Relaxed surfaces of Cd3Te2S (P3m1)

Miller indices refer to the conventional cell with roughly a = 4.5 Å, c = 11.1 Å. A slab's termination, or an adsorbate's site, needn't be the most stable one. Unless it was free, the lattice is the bulk crystal's, which may come from another functional.

A (11-20) slab (15 Cd, 5 S and 10 Te atoms), relaxed in r2SCAN+rVV10:
30
Lattice="7.7038 0 0 0 10.9308 0 0 0 23.2756" pbc="T T F"
Te 6.491 1.085 6.802
Te 3.921 8.031 6.753
S 1.2 4.539 7.468
Cd 4.197 10.674 7.552
Cd 1.571 6.964 7.682
Cd 6.654 3.584 7.98
Cd 7.576 0.174 9.221
Cd 4.962 7.184 9.22
Te 2.543 1.042 9.358
Te 7.551 8.276 9.38
Cd 2.503 3.878 9.524
S 5.003 4.641 9.556
Cd 3.79 0.003 11.638
Te 6.398 1.108 11.638
Cd 6.355 3.956 11.638
S 1.176 4.628 11.638
Cd 1.124 7.19 11.638
Te 3.78 8.117 11.638
S 5.003 4.641 13.72
Cd 2.503 3.878 13.752
Te 2.543 1.042 13.917
Te 7.551 8.276 13.896
Cd 7.576 0.174 14.054
Cd 4.962 7.184 14.055
Cd 6.654 3.584 15.295
Cd 1.571 6.964 15.593
Cd 4.197 10.674 15.723
S 1.2 4.539 15.808
Te 6.491 1.085 16.474
Te 3.921 8.031 16.523

A (01-14) slab (15 Cd, 5 S and 10 Te atoms), relaxed in r2SCAN+rVV10 with the first 6 atoms held:
30
Lattice="4.4478 0 0 0 18.8912 0 0 0 23.6851" pbc="T T F"
Cd 2.224 9.581 11.648
Te 0 4.807 11.72
Cd 2.224 3.141 11.849
S 0 10.996 11.872
Te 0 17.269 11.906
Cd 2.224 15.601 12.037
Te 0 17.366 6.991
Te 0 11.026 7.109
S 0 5.088 7.501
Cd 2.224 9.676 7.92
Cd 2.224 16.013 7.863
Cd 2.224 4.011 8.026
Cd 0 18.75 9.428
Te 2.224 1.613 9.484
Cd 0 6.602 9.507
Cd 0 12.279 9.64
S 2.224 7.932 9.691
Te 2.224 13.99 9.722
Cd 0 12.569 13.945
S 2.224 13.933 13.928
Te 2.224 7.998 13.978
Te 2.224 1.534 14.204
Cd 0 6.271 14.166
Cd 0 18.694 14.372
Cd 2.224 15.872 15.536
Cd 2.224 10.092 15.766
Cd 2.224 3.683 15.931
S 0 16.892 16.126
Te 0 11.496 16.547
Te 0 5.087 16.708

A (01-13) slab (15 Cd, 5 S and 10 Te atoms), relaxed in r2SCAN+rVV10 with the first 10 atoms held:
30
Lattice="4.4478 0 0 -2.2239 15.9065 0 0 0 26.8062" pbc="T T F"
Cd 0 6.404 11.254
S 2.224 7.773 11.675
Cd 0 12.31 12.484
Te 2.224 13.98 12.587
Cd 2.224 2.797 13.199
Te 0 4.465 13.304
Cd 2.224 9.202 13.901
S 0 10.571 14.322
Cd 2.224 15.109 15.131
Te 2.224 0.872 15.234
Te 2.224 8.491 6.939
Cd 0 7.082 7.58
Te 2.224 14.667 7.65
Cd 0 13.217 8.354
S 0 5.048 9.035
Cd 2.224 3.856 9.461
Cd 2.224 9.339 9.661
Te 0 11.004 9.975
Cd 2.224 15.62 10.286
Te 2.224 1.444 10.667
Te 2.224 7.194 15.892
Cd 0 5.422 16.08
Cd 0 11.826 16.647
S 2.224 13.164 16.714
Cd 2.224 2.115 17.882
Cd 2.224 9.013 17.967
Te 0 3.765 18.254
Cd 2.224 14.96 18.557
Te 0 10.276 18.973
S 0 15.836 19.229

A (10-10) slab (24 Cd, 8 S and 16 Te atoms), relaxed in r2SCAN+rVV10 with the first 20 atoms held:
48
Lattice="8.8956 0 0 0 10.9308 0 0 0 29.7876" pbc="T T F"
S 2.224 4.525 12.326
S 6.672 4.525 12.326
Cd 2.224 7.055 12.326
Cd 6.672 7.055 12.326
Te 0 8.127 13.61
Te 4.448 8.127 13.61
Cd 0 10.929 13.61
Cd 4.448 10.929 13.61
Te 2.224 1.068 14.894
Te 6.672 1.068 14.894
Cd 2.224 3.889 14.894
Cd 6.672 3.889 14.894
S 0 4.525 16.178
S 4.448 4.525 16.178
Cd 0 7.055 16.178
Cd 4.448 7.055 16.178
Te 2.224 8.127 17.462
Te 6.672 8.127 17.462
Cd 2.224 10.929 17.462
Cd 6.672 10.929 17.462
Te 2.224 1.084 6.597
Cd 2.224 3.401 7.993
S 4.462 4.342 8.695
S 8.881 4.342 8.695
Cd 0.116 6.705 9.035
Cd 4.331 6.705 9.035
Cd 2.224 0.167 9.087
Te 6.672 8.103 9.606
Te 2.224 8.285 9.725
Cd 6.672 10.817 10.258
Te 0.162 0.96 10.985
Te 4.285 0.96 10.985
Cd 4.465 3.787 11.148
Cd 8.878 3.787 11.148
Cd 0.192 3.927 18.631
Cd 4.256 3.927 18.631
Te 0.006 0.998 18.915
Te 4.442 0.998 18.915
S 6.672 4.596 19.476
S 2.224 4.514 19.912
Cd 2.224 7.057 20.089
Cd 6.672 7.136 20.173
Cd 6.672 2.721 20.976
Cd 4.895 10.333 21.182
Cd 8.449 10.333 21.182
Te 0.033 7.735 21.72
Te 4.415 7.735 21.72
Te 6.672 0.842 22.857
